Relaxed surfaces of PdTe2Cs2 (Immm)

Miller indices refer to the conventional cell with roughly a = 4.1 Å, b = 8.3 Å, c = 11.3 Å. A slab's termination, or an adsorbate's site, needn't be the most stable one. Unless it was free, the lattice is the bulk crystal's, which may come from another functional.

A (011) slab (4 Cs, 2 Pd and 4 Te atoms), relaxed in r2SCAN+rVV10:
10
Lattice="4.0671 0 0 2.0336 6.962 0 0 0 27.0994" pbc="T T F"
Cs 2.034 6.208 8.301
Te 4.067 3.022 8.792
Pd 2.034 2.028 10.212
Te 4.067 0.982 11.593
Cs 4.067 4.721 12.263
Cs 2.034 1.28 14.836
Te 2.034 5.019 15.507
Pd 4.067 3.973 16.887
Te 2.034 2.979 18.307
Cs 2.034 6.756 18.798

A (001) slab (6 Cs, 3 Pd and 6 Te atoms), relaxed in r2SCAN+rVV10:
15
Lattice="4.0671 0 0 0 8.3118 0 0 0 31.9361" pbc="T T F"
Cs 2.034 0 8.437
Pd 2.034 4.156 10.346
Te 0 2.44 10.356
Te 0 5.872 10.356
Cs 2.034 0 12.601
Cs 0 4.156 13.757
Pd 0 0 15.968
Te 2.034 1.728 15.968
Te 2.034 6.584 15.968
Cs 0 4.156 18.179
Cs 2.034 0 19.335
Te 0 2.44 21.58
Pd 2.034 4.156 21.59
Te 0 5.872 21.58
Cs 2.034 0 23.499

A (031) slab (12 Cs, 6 Pd and 12 Te atoms), relaxed in r2SCAN+rVV10 with the first 16 atoms held:
30
Lattice="4.0671 0 0 2.0336 17.2643 0 0 0 33.1742" pbc="T T F"
Pd 2.034 15.263 12.553
Cs 2.034 1.292 13.37
Te 2.034 9.257 13.568
Te 4.067 14.848 14.228
Cs 2.034 5.548 14.426
Pd 4.067 8.842 15.243
Cs 2.034 12.135 16.059
Te 4.067 2.835 16.257
Te 2.034 8.427 16.917
Cs 2.034 16.391 17.115
Pd 2.034 2.42 17.932
Cs 4.067 5.713 18.748
Te 4.067 13.678 18.947
Te 4.067 2.005 19.606
Cs 4.067 9.969 19.804
Pd 2.034 13.263 20.621
Te 4.067 4.725 8.332
Cs 4.067 1.144 9.148
Pd 2.034 4.323 10.032
Cs 4.067 7.434 10.718
Te 4.067 15.635 10.858
Te 4.067 3.921 11.706
Cs 4.067 12.077 11.855
Cs 4.067 16.45 21.319
Te 2.034 7.341 21.468
Te 4.067 12.891 22.316
Cs 2.034 3.827 22.456
Pd 4.067 6.939 23.142
Cs 2.034 10.118 24.026
Te 2.034 6.537 24.843
